Relaxed structures from a DFT study of these cases:
- acetone adsorbed on amorphous SiO2 with 4.1 OH per nm²
- the reaction O-H* + acetone → O-(acetone·H)* on amorphous SiO2 with 4.1 OH per nm²
- the reaction acetone → C3H6O* (in which the surface's O-Si bond parts) on amorphous SiO2 with 4.1 OH per nm²

They can include metastable forms and reference structures, such as a clean host or a free molecule. Learned potentials proposed many of the starting structures, and made any amorphous part.

A slab (C3H18O61Si29), relaxed in r2SCAN+rVV10 with the first 34 atoms held:
111
Lattice="12.0481 0 0 -0.1842 12.0409 0 0 0 30" pbc="T T F"
H 6.495 8.504 6
H 1.397 2.37 6.221
H 5.891 4.253 6.189
H 11.44 11.547 6.236
O 0.269 11.59 6.618
O 0.771 2.226 6.933
O 8.161 3.645 7.092
H 10.634 4.226 7.212
Si 6.606 3.958 7.436
Si 6.571 8.685 7.449
Si 0.771 0.764 7.654
O 7.192 10.182 7.744
H 2.94 4.14 7.884
Si 9.444 3.98 8.027
O 5.941 2.668 8.148
O 7.549 7.546 8.092
O 5.076 8.57 8.086
O 2.237 0.405 8.21
O 6.488 5.182 8.481
O 9.145 0.083 8.704
O 11.695 0.874 8.784
O 9.067 5.368 8.81
O 3.884 10.753 8.875
O 9.703 2.679 8.951
Si 7.654 6.183 8.968
Si 7.948 10.878 9
Si 3.326 0.06 9.346
Si 10.2 1.178 9.301
Si 4.285 9.267 9.312
O 8.806 9.659 9.647
O 2.968 8.441 9.835
O 6.863 11.426 10.101
O 5.329 9.28 10.562
O 2.308 11.819 10.685
Si 3.022 4.294 9.329
O 3.02 5.89 9.454
O 4.469 1.165 9.66
Si 5.369 2.512 9.67
O 4.391 3.748 9.99
O 1.818 3.588 10.158
O 7.321 6.416 10.536
Si 2.853 7.018 10.567
O 6.526 2.612 10.813
O 10.354 1.098 10.901
Si 9.195 9.471 11.216
O 1.406 6.775 11.263
O 11.73 3.284 11.535
O 10.678 10 11.51
O 4.133 7.026 11.577
Si 1.296 3.31 11.667
O 9.004 7.955 11.709
Si 7.109 11.489 11.706
O 9.037 3.187 11.755
Si 10.448 2.374 11.904
Si 4.966 8.397 11.909
O 7.971 0.858 12.042
Si 7.614 2.431 12.009
Si 7.662 7.076 11.966
Si 2.002 0.276 12.14
O 8.17 10.351 12.101
O 1.946 1.915 12.233
O 0.328 11.784 12.38
O 6.409 7.987 12.49
O 1.696 4.571 12.647
Si 1.171 6.124 12.733
O 5.863 11.326 12.726
Si 11.409 10.583 12.828
O 3.977 9.254 12.851
O 7.951 6.042 13.166
O 11.712 6.14 13.336
O 2.762 11.619 13.264
O 10.715 1.853 13.395
O 0.213 9.324 13.383
O 7.141 2.761 13.52
O 1.963 7.179 13.698
O 10.342 11.24 13.879
Si 3.373 10.272 13.953
Si 1.164 8.452 14.369
Si 5.959 11.28 14.378
Si 10.336 0.721 14.488
H 8.03 10.436 14.57
Si 8.26 6.439 14.728
H 3.333 4.499 14.818
Si 11.203 6.577 14.844
O 9.716 7.181 14.755
O 6.246 0.733 14.945
O 8.781 0.986 14.854
Si 7.4 1.865 14.883
O 2.287 9.492 14.879
O 7.129 10.259 14.866
O 4.569 10.694 14.935
H 3.489 1.841 14.969
H 7.034 8.297 15.148
O 7.116 7.358 15.373
O 0.165 7.732 15.425
O 8.395 5.08 15.614
O 11.33 0.853 15.744
H 2.051 1.017 15.65
H 11.813 1.695 15.841
C 2.741 1.849 15.766
O 0.794 3.206 15.8
C 2.024 3.155 15.788
C 2.852 4.397 15.796
H 11.823 4.584 15.811
O 11.133 5.287 15.817
H 9.314 4.92 15.899
H 2.25 5.282 15.992
H 7.553 3.708 16.076
O 7.24 2.786 16.177
H 3.659 4.314 16.526
H 3.303 1.735 16.698

A slab (C3H18O61Si29), relaxed in r2SCAN+rVV10 with the first 34 atoms held:
111
Lattice="12.0481 0 0 -0.1842 12.0409 0 0 0 30" pbc="T T F"
H 6.495 8.504 6
H 1.397 2.37 6.221
H 5.891 4.253 6.189
H 11.44 11.547 6.236
O 0.269 11.59 6.618
O 0.771 2.226 6.933
O 8.161 3.645 7.092
H 10.634 4.226 7.212
Si 6.606 3.958 7.436
Si 6.571 8.685 7.449
Si 0.771 0.764 7.654
O 7.192 10.182 7.744
H 2.94 4.14 7.884
Si 9.444 3.98 8.027
O 5.941 2.668 8.148
O 7.549 7.546 8.092
O 5.076 8.57 8.086
O 2.237 0.405 8.21
O 6.488 5.182 8.481
O 9.145 0.083 8.704
O 11.695 0.874 8.784
O 9.067 5.368 8.81
O 3.884 10.753 8.875
O 9.703 2.679 8.951
Si 7.654 6.183 8.968
Si 7.948 10.878 9
Si 3.326 0.06 9.346
Si 10.2 1.178 9.301
Si 4.285 9.267 9.312
O 8.806 9.659 9.647
O 2.968 8.441 9.835
O 6.863 11.426 10.101
O 5.329 9.28 10.562
O 2.308 11.819 10.685
Si 3.025 4.296 9.329
O 3.028 5.892 9.452
O 4.469 1.165 9.66
Si 5.369 2.512 9.67
O 4.391 3.747 9.99
O 1.818 3.595 10.158
O 7.32 6.416 10.536
Si 2.855 7.017 10.566
O 6.527 2.61 10.812
O 10.353 1.099 10.901
Si 9.193 9.471 11.217
O 1.407 6.769 11.261
O 11.73 3.287 11.53
O 10.674 10.001 11.513
O 4.132 7.028 11.58
Si 1.295 3.312 11.666
O 9.003 7.955 11.71
Si 7.108 11.491 11.705
O 9.038 3.187 11.754
Si 10.45 2.376 11.903
Si 4.966 8.398 11.91
O 7.973 0.858 12.044
Si 7.615 2.432 12.009
Si 7.661 7.076 11.966
Si 2 0.276 12.139
O 8.167 10.351 12.102
O 1.945 1.916 12.228
O 0.325 11.786 12.378
O 6.409 7.988 12.49
O 1.695 4.569 12.651
Si 1.171 6.124 12.734
O 5.86 11.331 12.724
Si 11.405 10.587 12.831
O 3.978 9.256 12.853
O 7.949 6.042 13.167
O 11.712 6.14 13.338
O 2.76 11.62 13.264
O 10.72 1.858 13.393
O 0.208 9.329 13.389
O 7.139 2.763 13.519
O 1.961 7.185 13.693
O 10.337 11.248 13.879
Si 3.372 10.275 13.954
Si 1.162 8.455 14.369
Si 5.96 11.282 14.375
Si 10.339 0.729 14.49
H 8.023 10.415 14.525
Si 8.259 6.442 14.728
H 3.312 1.893 14.751
Si 11.201 6.578 14.845
O 9.715 7.184 14.752
O 6.252 0.733 14.945
O 8.788 1.006 14.862
Si 7.399 1.872 14.885
H 3.384 4.553 14.878
O 2.287 9.492 14.879
O 7.13 10.259 14.857
O 4.568 10.7 14.935
H 7.033 8.301 15.148
O 7.116 7.362 15.372
O 0.166 7.73 15.426
O 8.393 5.084 15.616
O 11.34 0.853 15.74
C 2.778 1.921 15.705
H 2.11 1.065 15.775
O 0.799 3.225 15.843
C 2.029 3.207 15.797
C 2.825 4.469 15.815
H 11.819 4.591 15.835
O 11.125 5.29 15.82
H 11.818 1.695 15.851
H 9.313 4.923 15.9
H 2.193 5.345 15.943
H 7.543 3.715 16.078
O 7.225 2.794 16.175
H 3.551 1.871 16.475
H 3.572 4.428 16.611

A slab (C3H18O61Si29), relaxed in r2SCAN+rVV10 with the first 34 atoms held:
111
Lattice="12.0481 0 0 -0.1842 12.0409 0 0 0 30" pbc="T T F"
H 6.495 8.504 6
H 1.397 2.37 6.221
H 5.891 4.253 6.189
H 11.44 11.547 6.236
O 0.269 11.59 6.618
O 0.771 2.226 6.933
O 8.161 3.645 7.092
H 10.634 4.226 7.212
Si 6.606 3.958 7.436
Si 6.571 8.685 7.449
Si 0.771 0.764 7.654
O 7.192 10.182 7.744
H 2.94 4.14 7.884
Si 9.444 3.98 8.027
O 5.941 2.668 8.148
O 7.549 7.546 8.092
O 5.076 8.57 8.086
O 2.237 0.405 8.21
O 6.488 5.182 8.481
O 9.145 0.083 8.704
O 11.695 0.874 8.784
O 9.067 5.368 8.81
O 3.884 10.753 8.875
O 9.703 2.679 8.951
Si 7.654 6.183 8.968
Si 7.948 10.878 9
Si 3.326 0.06 9.346
Si 10.2 1.178 9.301
Si 4.285 9.267 9.312
O 8.806 9.659 9.647
O 2.968 8.441 9.835
O 6.863 11.426 10.101
O 5.329 9.28 10.562
O 2.308 11.819 10.685
Si 2.984 4.274 9.335
O 2.989 5.871 9.465
Si 5.341 2.515 9.637
O 4.466 1.16 9.656
O 4.355 3.731 9.997
O 1.777 3.532 10.142
O 7.346 6.416 10.545
Si 2.88 7.013 10.573
O 6.588 2.626 10.651
O 10.298 1.091 10.912
Si 9.251 9.504 11.212
O 1.476 6.742 11.336
O 4.184 7.025 11.549
O 10.794 9.857 11.48
O 11.716 3.206 11.612
Si 1.289 3.228 11.663
O 9 8.003 11.72
Si 7.153 11.549 11.709
O 9.013 3.224 11.781
Si 10.386 2.348 11.938
Si 7.54 2.538 11.94
Si 4.995 8.4 11.906
Si 7.68 7.104 11.964
O 7.87 0.967 12.148
O 8.323 10.508 12.071
Si 2 0.208 12.157
O 1.911 1.836 12.235
O 0.341 11.666 12.429
O 6.441 8.024 12.485
O 1.762 4.459 12.63
O 5.903 11.31 12.712
Si 1.297 6.009 12.773
Si 11.645 10.279 12.785
O 4.027 9.238 12.875
O 0.676 9.097 13.074
O 7.98 6.112 13.199
O 6.791 3.094 13.251
O 2.779 11.578 13.28
O 11.83 6.039 13.366
O 10.541 1.819 13.452
O 2.16 6.958 13.786
Si 3.46 10.272 13.975
O 10.65 10.462 14.053
Si 1.408 8.315 14.304
Si 5.979 11.507 14.352
O 6.123 1.022 14.749
Si 6.874 2.451 14.749
Si 8.317 6.608 14.723
O 9.838 7.188 14.72
Si 11.31 6.562 14.829
H 0.451 0.418 14.891
Si 9.932 1.633 14.923
O 2.438 9.403 14.913
O 4.649 10.79 14.923
H 7.291 8.63 15.01
O 7.25 10.719 14.966
O 8.447 2.198 15.087
H 8.1 11.19 15.058
O 9.846 0.053 15.321
O 7.303 7.708 15.303
O 0.271 7.758 15.327
C 10.692 11.083 15.324
H 0.762 10.925 15.631
C -0.003 11.7 15.625
H 11.451 4.432 15.669
O 8.222 5.303 15.697
O 10.941 2.493 15.889
O 6.187 3.387 15.851
O 11.239 5.346 15.903
H 6.68 4.207 16.008
H 9.068 5.04 16.082
H 9.333 9.613 16.106
C 10.277 10.08 16.38
H 11.032 9.305 16.476
H 0.165 0.118 16.613
H 10.773 2.451 16.833
H 10.158 10.592 17.335

A slab (C3H18O61Si29), relaxed in r2SCAN+rVV10 with the first 34 atoms held:
111
Lattice="12.0481 0 0 -0.1842 12.0409 0 0 0 30" pbc="T T F"
H 6.495 8.504 6
H 1.397 2.37 6.221
H 5.891 4.253 6.189
H 11.44 11.547 6.236
O 0.269 11.59 6.618
O 0.771 2.226 6.933
O 8.161 3.645 7.092
H 10.634 4.226 7.212
Si 6.606 3.958 7.436
Si 6.571 8.685 7.449
Si 0.771 0.764 7.654
O 7.192 10.182 7.744
H 2.94 4.14 7.884
Si 9.444 3.98 8.027
O 5.941 2.668 8.148
O 7.549 7.546 8.092
O 5.076 8.57 8.086
O 2.237 0.405 8.21
O 6.488 5.182 8.481
O 9.145 0.083 8.704
O 11.695 0.874 8.784
O 9.067 5.368 8.81
O 3.884 10.753 8.875
O 9.703 2.679 8.951
Si 7.654 6.183 8.968
Si 7.948 10.878 9
Si 3.326 0.06 9.346
Si 10.2 1.178 9.301
Si 4.285 9.267 9.312
O 8.806 9.659 9.647
O 2.968 8.441 9.835
O 6.863 11.426 10.101
O 5.329 9.28 10.562
O 2.308 11.819 10.685
Si 3.013 4.291 9.328
O 3.007 5.886 9.465
O 4.471 1.164 9.661
Si 5.365 2.514 9.667
O 4.382 3.745 9.992
O 1.803 3.569 10.135
O 7.319 6.42 10.535
Si 2.846 7.02 10.572
O 6.531 2.621 10.803
O 10.346 1.095 10.903
Si 9.195 9.472 11.216
O 1.402 6.79 11.274
O 10.678 10 11.506
O 11.731 3.27 11.551
O 4.132 7.028 11.577
Si 1.299 3.308 11.655
O 8.998 7.959 11.715
Si 7.105 11.49 11.705
O 9.041 3.179 11.778
Si 10.451 2.361 11.919
Si 4.961 8.4 11.911
O 7.958 0.862 12.049
Si 7.607 2.436 12.005
Si 7.656 7.078 11.966
Si 2.006 0.281 12.14
O 8.175 10.36 12.104
O 1.957 1.918 12.221
O 0.329 11.791 12.372
O 6.405 7.99 12.494
O 1.715 4.577 12.606
Si 1.185 6.122 12.745
O 5.859 11.319 12.723
Si 11.421 10.581 12.818
O 3.971 9.259 12.85
O 7.943 6.035 13.159
O 11.725 6.134 13.343
O 2.763 11.626 13.268
O 10.718 1.827 13.41
O 0.224 9.328 13.374
O 7.103 2.775 13.507
O 1.973 7.191 13.696
O 10.355 11.238 13.877
H 4.242 4.042 14.046
Si 3.366 10.274 13.957
Si 1.168 8.453 14.37
Si 5.948 11.279 14.374
Si 10.287 0.7 14.485
H 8.012 10.405 14.511
Si 8.267 6.419 14.72
O 9.718 7.162 14.747
O 8.743 1.008 14.841
Si 11.214 6.576 14.848
O 6.213 0.739 14.933
H 3.229 1.825 14.881
Si 7.354 1.879 14.867
H 3.835 5.532 14.94
O 2.282 9.497 14.884
O 7.126 10.271 14.867
O 4.566 10.686 14.938
C 3.943 4.453 15.016
H 7.022 8.261 15.158
C 2.662 3.809 15.449
O 7.121 7.325 15.384
O 0.155 7.747 15.421
O 1.644 4.468 15.61
O 8.414 5.051 15.593
C 2.694 2.331 15.687
H 4.745 4.193 15.713
O 11.221 0.781 15.805
H 1.691 1.923 15.796
O 11.144 5.282 15.825
H -0.067 4.78 15.899
H 9.333 4.895 15.879
H 7.546 3.712 16.064
O 7.21 2.796 16.166
H 10.986 1.413 16.486
H 3.271 2.136 16.597

A slab (C3H18O61Si29), relaxed in r2SCAN+rVV10 with the first 34 atoms held:
111
Lattice="12.0481 0 0 -0.1842 12.0409 0 0 0 30" pbc="T T F"
H 6.495 8.504 6
H 1.397 2.37 6.221
H 5.891 4.253 6.189
H 11.44 11.547 6.236
O 0.269 11.59 6.618
O 0.771 2.226 6.933
O 8.161 3.645 7.092
H 10.634 4.226 7.212
Si 6.606 3.958 7.436
Si 6.571 8.685 7.449
Si 0.771 0.764 7.654
O 7.192 10.182 7.744
H 2.94 4.14 7.884
Si 9.444 3.98 8.027
O 5.941 2.668 8.148
O 7.549 7.546 8.092
O 5.076 8.57 8.086
O 2.237 0.405 8.21
O 6.488 5.182 8.481
O 9.145 0.083 8.704
O 11.695 0.874 8.784
O 9.067 5.368 8.81
O 3.884 10.753 8.875
O 9.703 2.679 8.951
Si 7.654 6.183 8.968
Si 7.948 10.878 9
Si 3.326 0.06 9.346
Si 10.2 1.178 9.301
Si 4.285 9.267 9.312
O 8.806 9.659 9.647
O 2.968 8.441 9.835
O 6.863 11.426 10.101
O 5.329 9.28 10.562
O 2.308 11.819 10.685
Si 2.975 4.276 9.334
O 2.998 5.873 9.452
Si 5.332 2.516 9.63
O 4.467 1.157 9.656
O 4.342 3.724 10
O 1.762 3.545 10.145
O 7.355 6.426 10.544
O 6.584 2.632 10.635
Si 2.886 7.01 10.566
O 10.284 1.095 10.916
Si 9.254 9.509 11.212
O 1.479 6.739 11.316
O 4.193 7.016 11.539
O 10.796 9.876 11.468
O 11.715 3.187 11.636
Si 1.287 3.234 11.671
O 9.004 8.014 11.736
Si 7.149 11.544 11.707
O 9 3.226 11.77
Si 10.371 2.348 11.95
Si 7.53 2.543 11.92
Si 5 8.391 11.903
Si 7.694 7.098 11.975
O 8.333 10.522 12.07
Si 2.004 0.217 12.155
O 7.836 0.972 12.16
O 1.933 1.847 12.234
O 0.337 11.695 12.425
O 6.443 8.011 12.496
O 1.755 4.468 12.633
O 5.898 11.273 12.699
Si 1.28 6.021 12.758
Si 11.646 10.3 12.773
O 4.017 9.224 12.865
O 0.687 9.126 13.048
O 6.761 3.106 13.227
O 8.003 6.08 13.18
O 11.809 6.088 13.317
O 2.783 11.578 13.275
O 10.474 1.844 13.477
O 2.147 6.97 13.771
Si 3.447 10.258 13.963
O 10.65 10.483 14.039
Si 1.39 8.327 14.286
Si 5.95 11.49 14.334
O 5.991 1.023 14.671
Si 6.808 2.408 14.691
Si 8.328 6.458 14.749
Si 11.367 6.512 14.849
O 9.849 7.013 14.806
H 0.401 0.476 14.872
Si 9.856 1.645 14.944
O 2.423 9.407 14.907
O 4.641 10.754 14.917
H 7.275 8.466 15.014
O 7.237 10.783 14.991
O 8.332 2.122 15.115
H 8.093 11.249 15.065
O 9.816 0.056 15.31
O 7.308 7.56 15.342
O 0.248 7.792 15.301
C 10.681 11.104 15.312
H 0.756 11.002 15.62
C -0.031 11.755 15.612
H 11.323 4.428 15.727
O 8.295 5.133 15.664
O 6.181 3.409 15.809
H 5.244 3.609 15.774
O 10.784 2.547 15.943
H 7.446 4.722 15.882
O 11.67 5.318 15.884
H 9.347 9.61 16.083
C 10.282 10.092 16.364
H 11.049 9.328 16.457
H 0.121 0.181 16.595
H 10.405 2.725 16.808
H 10.152 10.597 17.32

A slab (C3H18O61Si29), relaxed in r2SCAN+rVV10 with the first 34 atoms held:
111
Lattice="12.0481 0 0 -0.1842 12.0409 0 0 0 30" pbc="T T F"
H 6.495 8.504 6
H 1.397 2.37 6.221
H 5.891 4.253 6.189
H 11.44 11.547 6.236
O 0.269 11.59 6.618
O 0.771 2.226 6.933
O 8.161 3.645 7.092
H 10.634 4.226 7.212
Si 6.606 3.958 7.436
Si 6.571 8.685 7.449
Si 0.771 0.764 7.654
O 7.192 10.182 7.744
H 2.94 4.14 7.884
Si 9.444 3.98 8.027
O 5.941 2.668 8.148
O 7.549 7.546 8.092
O 5.076 8.57 8.086
O 2.237 0.405 8.21
O 6.488 5.182 8.481
O 9.145 0.083 8.704
O 11.695 0.874 8.784
O 9.067 5.368 8.81
O 3.884 10.753 8.875
O 9.703 2.679 8.951
Si 7.654 6.183 8.968
Si 7.948 10.878 9
Si 3.326 0.06 9.346
Si 10.2 1.178 9.301
Si 4.285 9.267 9.312
O 8.806 9.659 9.647
O 2.968 8.441 9.835
O 6.863 11.426 10.101
O 5.329 9.28 10.562
O 2.308 11.819 10.685
Si 3.014 4.292 9.328
O 3.01 5.887 9.462
O 4.471 1.164 9.661
Si 5.365 2.514 9.667
O 4.382 3.745 9.992
O 1.803 3.574 10.136
O 7.319 6.42 10.534
Si 2.847 7.02 10.571
O 6.531 2.619 10.803
O 10.347 1.096 10.903
Si 9.195 9.472 11.216
O 1.402 6.788 11.271
O 11.73 3.275 11.549
O 10.678 10.001 11.506
O 4.132 7.027 11.577
Si 1.298 3.31 11.655
O 8.998 7.959 11.715
Si 7.105 11.49 11.705
O 9.04 3.18 11.777
Si 10.451 2.364 11.917
Si 4.961 8.399 11.911
Si 7.607 2.436 12.006
Si 7.656 7.078 11.966
Si 2.007 0.281 12.139
O 7.959 0.861 12.051
O 8.174 10.359 12.103
O 1.954 1.918 12.217
O 0.33 11.79 12.375
O 6.404 7.987 12.496
O 1.715 4.577 12.61
Si 1.184 6.123 12.743
O 5.859 11.319 12.723
O 3.971 9.259 12.85
Si 11.418 10.583 12.819
O 7.945 6.033 13.158
O 11.724 6.136 13.341
O 2.765 11.627 13.267
O 10.721 1.832 13.408
O 0.219 9.328 13.378
O 7.103 2.774 13.507
O 1.971 7.193 13.693
O 10.351 11.242 13.874
H 4.24 4.302 14.05
Si 3.367 10.275 13.956
Si 1.167 8.453 14.37
Si 5.951 11.276 14.374
Si 10.292 0.705 14.484
H 8.013 10.396 14.501
Si 8.27 6.411 14.72
O 9.72 7.156 14.749
O 8.751 1.022 14.847
H 3.358 1.946 14.765
Si 11.217 6.574 14.847
O 6.22 0.735 14.933
Si 7.355 1.88 14.869
O 2.282 9.499 14.882
O 7.129 10.266 14.864
O 4.568 10.685 14.938
C 3.981 4.564 15.081
H 3.88 5.643 15.165
H 7.022 8.248 15.164
C 2.704 3.871 15.444
O 7.122 7.311 15.387
O 0.157 7.745 15.421
H 1.759 1.944 15.58
C 2.758 2.378 15.567
O 1.673 4.501 15.634
O 8.421 5.04 15.587
H 4.803 4.199 15.703
O 11.236 0.779 15.796
O 11.151 5.276 15.821
H -0.056 4.783 15.902
H 9.341 4.885 15.873
H 7.542 3.71 16.07
O 7.197 2.798 16.167
H 11.034 1.43 16.47
H 3.276 2.126 16.498

A slab (C3H18O61Si29), relaxed in r2SCAN+rVV10 with the first 34 atoms held:
111
Lattice="12.0481 0 0 -0.1842 12.0409 0 0 0 30" pbc="T T F"
H 6.495 8.504 6
H 1.397 2.37 6.221
H 5.891 4.253 6.189
H 11.44 11.547 6.236
O 0.269 11.59 6.618
O 0.771 2.226 6.933
O 8.161 3.645 7.092
H 10.634 4.226 7.212
Si 6.606 3.958 7.436
Si 6.571 8.685 7.449
Si 0.771 0.764 7.654
O 7.192 10.182 7.744
H 2.94 4.14 7.884
Si 9.444 3.98 8.027
O 5.941 2.668 8.148
O 7.549 7.546 8.092
O 5.076 8.57 8.086
O 2.237 0.405 8.21
O 6.488 5.182 8.481
O 9.145 0.083 8.704
O 11.695 0.874 8.784
O 9.067 5.368 8.81
O 3.884 10.753 8.875
O 9.703 2.679 8.951
Si 7.654 6.183 8.968
Si 7.948 10.878 9.001
Si 3.326 0.06 9.347
Si 10.2 1.178 9.301
Si 4.285 9.267 9.312
O 8.806 9.659 9.647
O 2.968 8.441 9.835
O 6.863 11.426 10.101
O 5.329 9.28 10.562
O 2.308 11.819 10.685
Si 3.007 4.295 9.332
O 2.997 5.89 9.465
O 4.472 1.165 9.665
Si 5.363 2.52 9.67
O 4.381 3.75 9.987
O 1.804 3.58 10.156
O 7.313 6.429 10.529
Si 2.847 7.021 10.579
O 6.526 2.637 10.815
O 10.338 1.087 10.903
Si 9.201 9.47 11.212
O 1.412 6.788 11.298
O 10.692 9.988 11.483
O 11.734 3.254 11.565
O 4.141 7.026 11.571
Si 1.303 3.308 11.677
O 8.997 7.962 11.712
Si 7.106 11.485 11.703
O 9.047 3.169 11.801
Si 10.457 2.346 11.925
Si 4.962 8.398 11.91
Si 7.604 2.442 12.014
Si 7.653 7.081 11.963
Si 2.016 0.281 12.14
O 7.938 0.866 12.05
O 8.198 10.376 12.107
O 1.959 1.912 12.227
O 0.336 11.786 12.362
O 6.411 8.006 12.493
O 1.697 4.567 12.645
O 5.864 11.297 12.722
Si 1.176 6.115 12.766
O 3.963 9.253 12.848
Si 11.46 10.545 12.786
O 7.932 6.026 13.138
O 0.286 9.299 13.309
O 2.758 11.618 13.275
O 10.732 1.78 13.409
O 11.716 6.152 13.357
O 7.129 2.761 13.538
O 1.982 7.155 13.736
O 10.421 11.179 13.889
Si 3.358 10.262 13.957
Si 1.174 8.433 14.367
H 7.98 10.322 14.433
Si 5.942 11.251 14.371
Si 10.299 0.64 14.46
Si 8.263 6.396 14.708
O 9.697 7.176 14.721
O 8.741 0.885 14.784
Si 7.396 1.806 14.839
O 6.215 0.716 14.934
Si 11.191 6.582 14.871
O 2.274 9.495 14.891
O 7.123 10.25 14.87
O 4.56 10.672 14.941
H 7.013 8.236 15.16
O 7.112 7.3 15.378
O 0.127 7.785 15.41
O 8.527 5.061 15.554
H 7.922 4.308 15.691
O 11.024 0.85 15.899
O 11.294 5.339 15.886
H 11.963 0.692 16.008
O 7.395 2.772 16.131
H 10.46 4.884 16.076
H 9.836 1.995 17.024
H 8.166 0.368 17.238
O 9.367 2.762 17.385
C 8.002 2.518 17.464
H 6.609 0.923 17.878
C 7.685 1.097 17.892
H 7.676 4.556 18.026
H 6.311 3.473 18.377
C 7.396 3.562 18.372
H 8.055 0.944 18.905
H 7.775 3.422 19.383

A slab (C3H18O61Si29), relaxed in r2SCAN+rVV10 with the first 34 atoms held:
111
Lattice="12.0481 0 0 -0.1842 12.0409 0 0 0 30" pbc="T T F"
H 6.495 8.504 6
H 1.397 2.37 6.221
H 5.891 4.253 6.189
H 11.44 11.547 6.236
O 0.269 11.59 6.618
O 0.771 2.226 6.933
O 8.161 3.645 7.092
H 10.634 4.226 7.212
Si 6.606 3.958 7.436
Si 6.571 8.685 7.449
Si 0.771 0.764 7.654
O 7.192 10.182 7.744
H 2.94 4.14 7.884
Si 9.444 3.98 8.027
O 5.941 2.668 8.148
O 7.549 7.546 8.092
O 5.076 8.57 8.086
O 2.237 0.405 8.21
O 6.488 5.182 8.481
O 9.145 0.083 8.704
O 11.695 0.874 8.784
O 9.067 5.368 8.81
O 3.884 10.753 8.875
O 9.703 2.679 8.951
Si 7.654 6.183 8.968
Si 7.948 10.878 9.001
Si 3.326 0.06 9.347
Si 10.2 1.178 9.301
Si 4.285 9.267 9.312
O 8.806 9.659 9.647
O 2.968 8.441 9.835
O 6.863 11.426 10.101
O 5.329 9.28 10.562
O 2.308 11.819 10.685
Si 2.983 4.273 9.335
O 2.987 5.871 9.465
Si 5.341 2.516 9.637
O 4.466 1.16 9.657
O 4.354 3.731 9.997
O 1.777 3.531 10.142
O 7.346 6.416 10.545
Si 2.879 7.012 10.573
O 6.587 2.627 10.65
O 10.298 1.091 10.912
Si 9.251 9.504 11.212
O 1.475 6.743 11.337
O 4.184 7.024 11.549
O 10.794 9.857 11.481
O 11.717 3.205 11.614
Si 1.289 3.228 11.664
O 8.999 8.004 11.721
Si 7.153 11.55 11.709
O 9.013 3.224 11.778
Si 10.386 2.348 11.938
Si 7.54 2.539 11.939
Si 4.995 8.399 11.905
Si 7.68 7.104 11.964
O 7.869 0.968 12.148
O 8.324 10.509 12.071
Si 2 0.208 12.157
O 1.912 1.836 12.235
O 0.341 11.666 12.429
O 6.44 8.023 12.486
O 1.763 4.459 12.63
O 5.903 11.309 12.711
Si 1.298 6.008 12.774
Si 11.644 10.28 12.785
O 4.026 9.237 12.875
O 0.675 9.097 13.076
O 7.98 6.112 13.199
O 6.792 3.096 13.251
O 2.78 11.577 13.28
O 11.831 6.037 13.368
O 10.536 1.82 13.452
O 2.161 6.959 13.786
Si 3.461 10.272 13.975
O 10.649 10.466 14.053
Si 1.408 8.315 14.305
Si 5.978 11.508 14.352
O 6.117 1.024 14.746
Si 6.871 2.451 14.748
Si 8.319 6.607 14.722
O 9.841 7.182 14.723
Si 11.314 6.559 14.833
H 0.449 0.425 14.892
Si 9.929 1.634 14.923
O 2.438 9.403 14.913
O 4.649 10.789 14.922
H 7.295 8.63 15.008
O 7.251 10.723 14.967
O 8.442 2.195 15.088
H 8.1 11.195 15.06
O 9.847 0.054 15.325
O 7.307 7.709 15.303
O 0.272 7.757 15.329
C 10.694 11.085 15.325
H 0.765 10.93 15.624
C -0.002 11.703 15.624
H 11.437 4.426 15.672
O 8.218 5.3 15.695
O 6.182 3.388 15.849
O 10.937 2.499 15.887
O 11.254 5.346 15.91
H 6.674 4.209 16.005
H 9.058 5.041 16.094
H 9.338 9.612 16.106
C 10.281 10.081 16.381
H 11.038 9.307 16.475
H 0.17 0.116 16.613
H 10.783 2.445 16.833
H 10.162 10.591 17.336
